Relaxed structures: AgAlO2

In AgAlO2, one Al atom in 7 was replaced by P, Ni or Cu. All runs used one cell of 28 atoms, in which the atoms and the lattice relaxed.

P substituting for Al in AgAlO2 (R-3m), 1 in 7, relaxed in r2SCAN (VASP):
{"group": "R-3", "cell": {"a": 7.493, "c": 19.342}, "sites": [["Ag", "3a", 0, 0, 0], ["Ag", "18f", 0.0466, 0.2366, 0.6687], ["Al", "18f", 0.0466, 0.2365, 0.1658], ["O", "6c", 0, 0, 0.1136], ["O", "18f", 0.0429, 0.2139, 0.548], ["O", "18f", 0.0462, 0.2373, 0.7854], ["P", "3b", 0, 0, 0.5]]}

P substituting for Al in AgAlO2 (R-3m), 1 in 7, relaxed in PBEsol (VASP):
{"group": "R-3", "cell": {"a": 7.501, "c": 19.18}, "sites": [["Ag", "3b", 0, 0, 0.5], ["Ag", "18f", 0.0466, 0.81, 0.1686], ["Al", "18f", 0.0467, 0.8101, 0.6658], ["O", "6c", 0, 0, 0.3871], ["O", "18f", 0.0428, 0.8288, 0.0487], ["O", "18f", 0.0463, 0.809, 0.2847], ["P", "3a", 0, 0, 0]]}

Ni substituting for Al in AgAlO2 (R-3m), 1 in 7, spin-polarized, relaxed in r2SCAN (VASP):
{"group": "R-3", "cell": {"a": 7.637, "c": 18.363}, "sites": [["Ag", "3b", 0, 0, 0.5], ["Ag", "18f", 0.0475, 0.8083, 0.1668], ["Al", "18f", 0.0472, 0.8094, 0.6667], ["Ni", "3a", 0, 0, 0], ["O", "6c", 0, 0, 0.3852], ["O", "18f", 0.0471, 0.8095, 0.2814], ["O", "18f", 0.0492, 0.8039, 0.0529]]}

Ni substituting for Al in AgAlO2 (R-3m), 1 in 7, spin-polarized, relaxed in PBEsol (VASP):
{"group": "R-3", "cell": {"a": 7.63, "c": 18.272}, "sites": [["Ag", "3b", 0, 0, 0.5], ["Ag", "18f", 0.0475, 0.8085, 0.1668], ["Al", "18f", 0.0476, 0.8094, 0.6667], ["Ni", "3a", 0, 0, 0], ["O", "6c", 0, 0, 0.3858], ["O", "18f", 0.0474, 0.8096, 0.2809], ["O", "18f", 0.0487, 0.8056, 0.0532]]}

Cu substituting for Al in AgAlO2 (R-3m), 1 in 7, spin-polarized, relaxed in r2SCAN (VASP):
{"group": "R-3", "cell": {"a": 7.651, "c": 18.385}, "sites": [["Ag", "3a", 0, 0, 0], ["Ag", "18f", 0.0476, 0.2387, 0.6669], ["Al", "18f", 0.0465, 0.237, 0.1667], ["Cu", "3b", 0, 0, 0.5], ["O", "6c", 0, 0, 0.1149], ["O", "18f", 0.0468, 0.2375, 0.7814], ["O", "18f", 0.0499, 0.2484, 0.553]]}

Cu substituting for Al in AgAlO2 (R-3m), 1 in 7, spin-polarized, relaxed in PBEsol (VASP):
{"group": "R-3", "cell": {"a": 7.656, "c": 18.265}, "sites": [["Ag", "3b", 0, 0, 0.5], ["Ag", "18f", 0.0476, 0.8083, 0.1669], ["Al", "18f", 0.0468, 0.8093, 0.6667], ["Cu", "3a", 0, 0, 0], ["O", "6c", 0, 0, 0.3857], ["O", "18f", 0.0468, 0.8094, 0.2809], ["O", "18f", 0.0499, 0.8014, 0.0537]]}
